Relaxed structures: amorphous Ni64La26W10

A learned potential made each cell by melting and quenching, and DFT then relaxed it at 0 K.

A cell of the glass, with its volume free (26 La, 64 Ni and 10 W atoms), relaxed in r2SCAN:
100
Lattice="12.0165 0 0 0 12.0165 0 0 0 12.0165" pbc="T T T"
Ni 1.098 1.25 0.141
Ni 9.141 11.748 0.102
La 6.593 10.618 0.51
Ni 11.183 5.393 0.726
Ni 0.549 11.166 0.773
Ni 9.097 4.112 1.001
La 4.469 6.083 1.355
Ni 6.228 8.017 1.36
La 8.796 6.791 1.586
La 10.427 9.93 1.55
La 10.599 1.825 1.681
La 2.842 2.712 1.658
Ni 1.576 5.462 1.768
Ni 4.458 0.161 1.945
Ni 11.84 7.382 2.06
La 6.488 2.225 2.173
Ni 1.204 9.381 2.198
Ni 7.272 4.823 2.439
Ni 8.429 11.779 2.53
La 3.787 9.508 3.112
Ni 9.247 3.803 3.413
La 1.225 0.116 3.451
Ni 5.17 4.464 3.453
La 11.611 5.052 3.519
Ni 1.826 7.26 3.51
Ni 6.12 11.634 3.495
Ni 6.104 6.827 3.664
Ni 8.594 1.615 3.985
W 2.79 4.994 4.022
La 7.536 9.267 3.984
Ni 3.921 0.356 4.217
Ni 10.298 11.849 4.197
Ni 11.012 2.224 4.416
Ni 3.806 2.753 4.379
Ni 7.218 3.608 4.65
Ni 1.29 2.994 4.686
W 4.056 6.959 5.043
La 11.88 8.722 4.986
Ni 8.016 11.554 5.031
La 8.438 5.972 5.249
Ni 2.649 11.062 5.714
W 5.369 4.921 5.796
La 5.776 1.417 5.905
Ni 2.605 1.467 5.964
Ni 1.63 6.295 5.969
Ni 2.518 8.669 5.984
Ni 9.859 10.516 6.144
Ni 6.289 7.496 6.331
La 9.092 1.63 6.513
W 2.923 4.034 6.515
Ni 7.59 9.712 6.568
La 0.129 0.228 6.828
La 11.397 4.072 6.945
Ni 9.363 8.276 6.886
La 4.959 9.806 7.129
Ni 7.442 3.944 7.185
Ni 11.363 6.791 7.259
W 3.758 6.34 7.568
Ni 11.395 9.366 7.702
Ni 1.827 10.181 7.747
Ni 5.157 3.612 7.883
Ni 8.901 6.082 7.899
W 1.439 7.831 8.109
W 6.431 5.869 8.208
Ni 1.51 2.754 8.265
Ni 1.417 5.328 8.259
Ni 6.879 1.845 8.429
La 3.359 0.564 8.458
Ni 7.526 8.065 8.639
Ni 9.023 3.214 8.741
La 8.464 10.969 8.915
Ni 10.962 1.851 8.968
Ni 4.997 7.754 9.106
W 10.145 7.922 9.166
W 3.315 4.134 9.329
Ni 3.055 9.114 9.529
Ni 5.929 0.026 9.739
Ni 6.621 3.992 9.741
Ni 0.987 1.022 9.825
Ni 4.986 2.187 9.751
Ni 0.092 6.641 9.776
Ni 2.808 6.616 9.934
Ni 6.001 9.709 9.979
La 11.96 10.4 10.158
La 9.197 5.259 10.397
Ni 5.015 5.673 10.44
Ni 2.845 2.247 10.847
La 0.267 3.78 10.794
W 6.644 7.424 10.932
La 8.015 1.933 11.004
Ni 8.658 8.724 10.955
Ni 11.02 0.69 11.103
Ni 4.438 8.247 11.392
Ni 4.896 3.581 11.574
Ni 2.721 4.816 11.641
Ni 10.719 7.546 11.579
La 3.189 11.163 11.644
Ni 5.014 1.14 11.811
Ni 6.867 5.073 11.982
La 1.489 7.739 11.991

A cell of the glass, with its volume free (26 La, 64 Ni and 10 W atoms), relaxed in r2SCAN:
100
Lattice="12.0123 0 0 0 12.0123 0 0 0 12.0123" pbc="T T T"
La 0.807 0.862 0.105
Ni 6.123 9.166 0.117
Ni 7.459 5.321 0.17
Ni 2.091 6.718 0.635
La 0.344 8.737 0.615
W 9.885 2.151 0.806
W 9.963 4.822 0.814
Ni 3.865 8.523 0.815
Ni 9.684 11.636 0.756
La 9.075 8.083 0.955
Ni 3.295 1.121 1.093
Ni 4.819 11.134 1.197
Ni 4.998 3.054 1.257
W 7.341 10.931 1.441
Ni 11.997 3.108 1.462
W 7.552 3.265 1.555
Ni 0.277 5.47 1.586
Ni 6.445 7.167 1.581
Ni 5.947 1.101 1.956
La 2.61 3.759 2.31
Ni 8.228 5.649 2.444
Ni 5.573 9.198 2.411
Ni 5.883 4.942 2.455
Ni 10.997 0.697 2.57
Ni 1.391 1.271 2.743
Ni 10.526 6.38 2.828
W 8.359 1.007 2.882
Ni 9.363 10.715 2.948
Ni 0.756 7.296 2.973
La 2.575 10.403 3.123
Ni 3.835 0.746 3.266
La 3.703 7.03 3.286
W 5.837 11.298 3.636
La 10.595 3.229 4.009
Ni 7.905 3.792 3.96
La 7.808 8.632 4.209
La 11.138 9.296 4.334
La 5.559 2.475 4.412
Ni 0.3 0.107 4.506
Ni 9.114 5.994 4.654
Ni 10.03 0.315 4.801
Ni 5.11 9.251 4.772
Ni 7.834 11.543 4.875
La 6.31 5.871 5.032
Ni 1.739 8.148 5.043
Ni 3.792 4.622 5.239
Ni 8.15 1.878 5.331
Ni 4.055 11.403 5.351
La 0.825 5.491 5.488
La 2.315 1.72 5.583
Ni 1.63 10.666 5.901
Ni 8.776 4.098 6.179
Ni 11.589 1.64 6.287
Ni 3.322 6.686 6.485
W 3.421 9.144 6.473
Ni 9.125 10.411 6.516
Ni 11.33 11.215 6.516
Ni 10.306 5.969 6.621
Ni 5.537 7.883 6.696
La 6.246 11.05 7.113
Ni 11.016 3.801 7.177
Ni 1.155 3.025 7.52
Ni 3.221 4.278 7.484
La 0.19 8.431 7.513
La 9.324 1.267 7.75
Ni 3.394 11.341 7.661
La 6.669 3.558 7.765
La 8.471 7.452 7.798
Ni 5.112 5.822 7.868
La 0.696 0.016 8.533
Ni 9.195 4.533 8.53
Ni 10.463 10.002 8.509
Ni 2.622 9.373 8.727
Ni 11.117 6.083 8.846
La 4.152 1.567 9.018
La 1.934 6.08 9.358
La 5.115 8.092 9.433
Ni 7.012 1.233 9.598
Ni 2.21 3.304 9.576
Ni 4.457 4.337 9.578
Ni 6.841 5.348 9.794
La 11.551 3.485 10.027
Ni 0.624 9.484 10.018
Ni 10.608 8.125 10.226
La 8.403 10.37 10.173
W 9.285 5.958 10.562
Ni 9.95 1.011 10.661
W 8.451 3.373 10.733
Ni 2.544 8.23 10.827
Ni 10.843 10.726 10.862
Ni 6.084 11.203 10.854
Ni 6.069 3.249 11.05
Ni 7.288 7.463 11.002
La 3.451 10.786 10.996
Ni 11.714 6.193 11.391
Ni 3.474 2.932 11.481
Ni 5.111 1.164 11.681
Ni 1.589 4.424 11.804
La 4.657 5.729 11.94
W 7.586 1.105 11.963

A cell of the glass, with its volume free (26 La, 64 Ni and 10 W atoms), relaxed in r2SCAN:
100
Lattice="12.0099 0 0 0 12.0099 0 0 0 12.0099" pbc="T T T"
Ni 1.097 8.882 0.049
Ni 6.486 9.136 0.084
La 3.634 8.021 0.23
Ni 3.873 1.565 0.287
Ni 9.063 5.592 0.312
Ni 8.354 0.64 0.538
W 6.661 6.666 0.533
La 6.451 3.505 0.882
Ni 1.34 11.015 0.986
Ni 0.951 6.602 1.18
La 11.115 0.161 1.421
Ni 8.375 8.368 1.49
Ni 6.062 1.102 1.618
La 4.05 11.085 1.63
Ni 2.251 1.078 2.088
Ni 10.743 5.745 2.078
Ni 4.041 2.775 2.439
Ni 5.879 8.02 2.369
Ni 1.841 8.949 2.378
La 1.197 3.596 2.495
W 8.247 6.238 2.563
La 7.45 10.596 2.565
La 9.65 3.238 2.806
Ni 8.187 1.057 2.914
Ni 6.016 5.264 2.946
La 11.393 8.501 3.027
La 3.525 6.252 3.088
Ni 3.978 9.028 3.537
Ni 0.549 6.269 3.558
Ni 8.954 8.396 3.924
Ni 0.202 1.726 3.986
Ni 10.163 0.522 4.207
Ni 3.097 1.369 4.28
La 1.435 11.315 4.268
La 5.939 2.195 4.361
Ni 3.377 3.753 4.585
Ni 7.676 4.687 4.585
W 9.786 6.076 4.643
Ni 11.625 4.32 4.663
Ni 7.971 11.574 5.016
La 6.701 7.892 5.089
Ni 8.588 2.013 5.176
Ni 1.773 5.326 5.36
La 4.983 10.829 5.588
La 2.261 8.154 5.689
W 1.615 2.469 5.925
Ni 9.544 4.074 5.902
Ni 11.814 6.55 5.882
W 10.976 2.051 6.144
La 10.479 10.569 6.059
Ni 9.73 7.903 6.242
La 5.214 5.069 6.333
Ni 4.096 2.239 6.489
Ni 2.791 0.264 6.675
Ni 7.943 6.023 6.675
Ni 7.447 3.479 6.816
Ni 7.813 9.734 6.928
W 0.088 4.343 7.107
Ni 0.532 0.451 7.197
Ni 2.675 4.26 7.222
Ni 1.508 10.254 7.431
La 7.808 0.654 7.561
Ni 10.067 5.758 7.646
Ni 4.947 0.5 7.824
Ni 6.356 7.746 7.774
Ni 9.712 3.219 8.047
Ni 5.659 10.009 8.154
Ni 10.357 0.643 8.316
Ni 5.638 2.745 8.263
W 8.648 7.829 8.444
La 11.973 7.628 8.478
Ni 0.013 2.402 8.625
Ni 9.695 10.19 8.645
W 3.472 10.763 8.655
La 3.721 7.188 8.824
Ni 4.086 4.468 9.096
La 2.729 1.939 9.201
Ni 1.531 4.775 9.238
Ni 11.182 4.532 9.427
La 7.377 4.963 9.394
W 7.512 9.668 9.727
Ni 2.084 9.175 9.858
La 0.234 11.395 9.909
Ni 9.824 6.263 10.069
Ni 6.005 7.623 10.255
Ni 9.099 11.766 10.313
Ni 4.754 9.729 10.452
Ni 5.128 3.04 10.596
La 6.029 0.262 10.735
La 9.71 2.446 10.768
Ni 1.302 6.785 10.784
Ni 2.94 11.403 10.979
Ni 0.319 3.117 11.074
Ni 5.095 5.472 11.07
Ni 8.25 7.721 11.09
La 10.658 8.549 11.609
W 11.513 5.339 11.716
La 2.742 4.315 11.772
Ni 1.471 1.219 11.862
Ni 8.562 10.295 11.988

A cell of the glass, with its volume free (26 La, 64 Ni and 10 W atoms), relaxed in r2SCAN:
100
Lattice="11.9916 0 0 0 11.9916 0 0 0 11.9916" pbc="T T T"
Ni 2.624 5.368 0.228
La 9.593 6.933 0.274
Ni 0.72 3.938 0.43
Ni 7.294 8.344 0.362
La 2.604 8.275 0.489
La 3.018 1.473 0.707
Ni 10.391 4.43 0.96
Ni 1.427 10.889 1.201
Ni 11.919 8.613 1.298
La 8.001 1.747 1.364
Ni 0.338 6.106 1.371
Ni 5.539 11.778 1.44
La 5.159 6.162 1.543
Ni 5.333 9.199 1.455
Ni 9.622 11.469 1.527
Ni 7.477 10.377 1.645
Ni 9.559 9.159 1.749
Ni 5.65 3.533 1.783
Ni 7.938 4.762 1.83
La 11.853 1.701 1.875
Ni 3.069 3.744 1.898
W 3.561 10.558 2.466
Ni 0.741 4.153 2.913
Ni 1.636 9.124 2.936
W 11.557 10.618 2.913
La 7.417 7.946 3.295
Ni 9.888 0.713 3.538
Ni 5.785 10.416 3.502
Ni 7.686 11.783 3.515
La 9.922 4.151 3.645
Ni 4.098 8.458 3.585
Ni 1.744 11.801 3.554
La 5.058 1.336 3.671
Ni 2.263 2.266 3.653
La 2.409 6.038 3.699
La 11.095 7.446 3.723
W 6.71 4.302 3.937
Ni 4.351 4.005 3.958
Ni 9.414 10.204 4.007
Ni 7.904 2.072 4.569
Ni 5.327 6.533 4.594
Ni 3.774 11.111 4.836
W 11.632 0.045 5.252
W 0.781 3.1 5.272
Ni 10.326 2.147 5.419
Ni 0.075 5.42 5.586
La 1.708 9.124 5.606
Ni 6.493 11.595 5.577
Ni 7.354 5.614 5.8
Ni 11.062 9.758 5.768
W 8.932 11.94 5.759
W 2.12 0.716 5.851
Ni 3.34 2.865 5.878
Ni 5.942 2.892 5.94
Ni 9.651 5.675 5.871
Ni 2.331 4.994 6.237
W 4.786 4.929 6.272
La 5.381 9.32 6.277
Ni 4.582 0.857 6.524
W 8.345 3.442 6.604
Ni 3.639 7.043 6.582
La 8.91 8.396 6.556
Ni 10.804 3.839 7.033
Ni 7.221 1.208 7.134
Ni 11.96 1.528 7.205
Ni 6.01 6.889 7.187
Ni 3.268 11.083 7.407
Ni 0.675 11.1 7.466
Ni 1.451 6.736 7.57
Ni 10.306 11.141 7.644
Ni 9.634 1.583 7.672
W 11.112 6.277 7.673
Ni 7.823 10.776 7.67
Ni 6.501 4.684 8.011
Ni 11.52 8.715 8.006
Ni 5.581 11.438 8.153
La 1.456 3.637 8.295
Ni 8.889 5.292 8.26
La 2.747 8.857 8.81
La 5.132 2.289 8.918
Ni 7.92 2.916 8.932
Ni 9.395 9.521 9.172
Ni 11.225 0.658 9.331
La 7.155 7.965 9.425
La 1.99 0.376 9.475
La 4.075 5.848 9.494
Ni 10.014 7.273 9.507
La 8.312 0.233 9.924
La 10.34 3.451 10.126
La 0.521 6.283 10.623
Ni 2.314 3.463 10.698
La 11.419 10.133 10.941
Ni 0.42 1.957 10.99
La 7.057 4.618 11.09
La 5.393 10.674 11.06
Ni 5.215 7.876 11.272
Ni 10.485 0.596 11.617
Ni 8.7 10.104 11.598
Ni 4.43 3.842 11.652
Ni 5.635 1.772 11.98

A cell of the glass, with its volume free (26 La, 64 Ni and 10 W atoms), relaxed in r2SCAN:
100
Lattice="11.9814 0 0 0 11.9814 0 0 0 11.9814" pbc="T T T"
La 11.396 8.021 0.034
Ni 2.325 9.36 0.119
W 4.879 5.455 0.157
Ni 4.096 10.983 0.31
Ni 10.052 1.047 0.552
Ni 3.735 3.32 0.732
Ni 3.531 7.316 0.73
Ni 8.103 11.522 0.892
Ni 2.902 1.109 1.018
Ni 2.46 5.283 1.079
W 7.002 7.73 1.224
La 5.678 0.964 1.379
Ni 9.008 9.222 1.432
Ni 6.183 10 1.437
Ni 7.048 5.204 1.478
Ni 1.414 7.722 1.624
Ni 11.178 2.691 1.782
Ni 9.278 6.849 1.871
Ni 1.671 2.963 1.967
Ni 0.683 10.028 1.989
Ni 0.736 0.72 2.196
W 3.988 9.043 2.318
Ni 2.718 11.12 2.386
Ni 9.689 4.636 2.519
Ni 5.217 6.662 2.469
La 10.274 11.322 2.723
La 8.189 2.623 2.844
La 0.251 5.496 2.918
Ni 11.117 8.286 2.942
Ni 2.887 6.67 3.088
Ni 7.562 10.714 3.228
La 4.551 4.254 3.327
Ni 5.072 11.072 3.434
W 7.586 6.127 3.63
Ni 8.568 8.447 3.61
W 1.602 8.713 3.858
W 6.121 8.704 3.889
Ni 6.693 0.781 4.016
La 2.919 1.368 3.97
Ni 0.911 11.16 4.213
Ni 9.94 6.6 4.262
La 11.47 2.351 4.369
Ni 8.89 0.081 4.94
Ni 9.247 4.411 4.865
Ni 3.752 7.938 4.893
W 3.339 10.353 4.902
Ni 5.47 6.406 5.001
Ni 5.635 2.526 5.094
Ni 0.065 7.368 5.325
Ni 6.968 4.481 5.359
Ni 7.709 9.912 5.494
La 10.501 9.433 5.607
Ni 11.25 0.084 5.92
La 2.15 5.72 6.058
Ni 5.209 9.174 6.236
Ni 1.761 11.876 6.311
Ni 4.919 4.547 6.431
La 5.988 11.877 6.436
La 8.648 2.185 6.681
La 7.454 7.221 6.706
La 10.461 5.312 7.033
La 3.444 2.429 7.247
Ni 4.421 6.925 7.226
La 1.772 9.14 7.291
Ni 9.259 11.29 7.261
Ni 6.084 2.505 7.475
Ni 3.755 10.971 7.487
Ni 7.286 9.696 7.831
La 0.351 2.056 7.895
Ni 0.076 7.17 7.903
Ni 11.63 11.338 8.225
Ni 3.43 5.006 8.317
W 4.988 8.838 8.646
Ni 1.985 11.923 8.804
Ni 1.059 4.745 8.885
La 6.423 4.618 8.971
La 9.836 9.106 9.186
Ni 10.671 3.72 9.26
Ni 8.74 6.31 9.38
Ni 7.019 8.071 9.725
La 9.605 0.87 9.825
Ni 6.684 2.029 9.753
Ni 11.082 6.059 9.795
Ni 4.801 6.584 9.79
Ni 0.926 9.9 9.816
La 6.552 11.355 10.04
W 3.41 10.28 10.051
La 2.123 7.022 10.18
La 3.922 1.818 10.413
Ni 3.252 4.507 10.556
Ni 6.913 6.24 11.156
La 0.698 3.576 11.521
Ni 8.907 7.453 11.477
W 5.096 8.689 11.481
Ni 7.66 9.5 11.523
La 9.147 4.33 11.627
Ni 9.898 10.633 11.619
La 0.774 11.777 11.635
Ni 7.87 1.658 11.759
Ni 6.262 3.452 11.814

A cell of the glass, with its volume free (26 La, 64 Ni and 10 W atoms), relaxed in r2SCAN:
100
Lattice="11.9402 0 0 0 11.9402 0 0 0 11.9402" pbc="T T T"
Ni 10.924 10.571 0.203
La 0.613 5.903 0.464
La 6.581 4.41 0.64
Ni 6.622 8.895 0.831
Ni 2.664 0.783 0.874
W 11.621 0.832 1.073
Ni 2.324 8.579 1.092
W 5.183 1.354 1.244
Ni 9.76 6.738 1.294
Ni 1.137 10.746 1.306
Ni 9.363 11.937 1.399
Ni 1.206 2.722 1.492
Ni 11.737 8.553 1.466
Ni 7.401 6.808 1.73
W 9.175 9.226 1.734
La 4.259 6.84 1.762
Ni 7.042 11.164 1.759
Ni 4.545 3.959 2.271
La 8.065 2.004 2.705
Ni 2.272 4.494 2.719
La 3.855 10.893 2.74
Ni 3.223 2.035 2.827
Ni 8.772 5.007 2.847
Ni 1.22 0.656 2.874
Ni 1.746 6.925 2.877
La 11.06 3.722 2.975
W 11.115 10.547 2.994
Ni 1.356 9.3 3.246
Ni 10.737 0.961 3.507
Ni 8.698 7.267 3.548
Ni 5.47 2.306 3.583
Ni 8.68 11.213 3.616
La 6.575 9.17 3.799
La 11.341 7.253 3.999
Ni 6.33 0.109 4.318
Ni 1.389 2.553 4.28
La 6.408 5.364 4.41
Ni 3.196 5.906 4.465
Ni 0.921 4.923 4.647
Ni 9.512 9.254 4.567
W 3.565 3.567 4.749
Ni 8.499 3.502 5.071
Ni 8.651 1.027 5.198
Ni 4.215 1.128 5.189
La 1.495 11.701 5.32
Ni 11.8 9.506 5.406
Ni 10.356 11.355 5.399
Ni 8.062 7.822 5.732
La 2.685 8.257 5.72
Ni 4.767 10.554 5.665
W 6.483 2.091 5.761
La 9.674 5.47 6.258
Ni 5.335 8.088 6.309
La 11.131 2.26 6.396
Ni 4.703 5.6 6.359
Ni 2.364 2.357 6.664
Ni 4.642 3.166 6.894
Ni 9.885 8.76 6.916
La 7.499 10.797 6.903
Ni 6.915 4.189 7.025
La 1.58 5.052 7.116
Ni 8.474 2.193 7.303
Ni 0.213 8.115 7.28
La 4.159 0.229 7.829
Ni 1.284 0.461 7.856
Ni 1.483 9.977 7.993
La 7.099 7.134 8.058
La 10.671 11.01 8.413
Ni 8.969 4.201 8.501
Ni 1.018 2.747 8.788
Ni 1.792 7.246 8.811
Ni 3.384 2.566 8.929
La 4.376 5.341 9.015
La 4.108 9.05 8.964
Ni 11.262 4.264 9.109
Ni 10.414 2.099 9.179
La 6.452 2.593 9.235
La 10.662 6.808 9.222
Ni 8.472 0.756 9.342
Ni 8.879 9.019 9.4
Ni 6.472 11.452 9.598
Ni 1.373 5.077 9.949
Ni 7.615 5.46 10.037
Ni 6.582 9.093 10.306
La 1.421 0.598 10.392
La 1.039 9.091 10.683
Ni 4.438 1 10.877
Ni 2.91 6.818 10.942
Ni 5.724 6.85 10.986
Ni 10.075 0.678 11.109
Ni 0.038 2.845 11.213
La 9.544 3.657 11.355
W 8.074 7.437 11.426
W 8.503 10.484 11.431
Ni 10.286 8.374 11.455
W 7.279 0.925 11.686
La 3.053 3.546 11.677
Ni 4.374 8.675 11.684
W 5.552 10.887 11.728
Ni 3.15 10.698 11.781
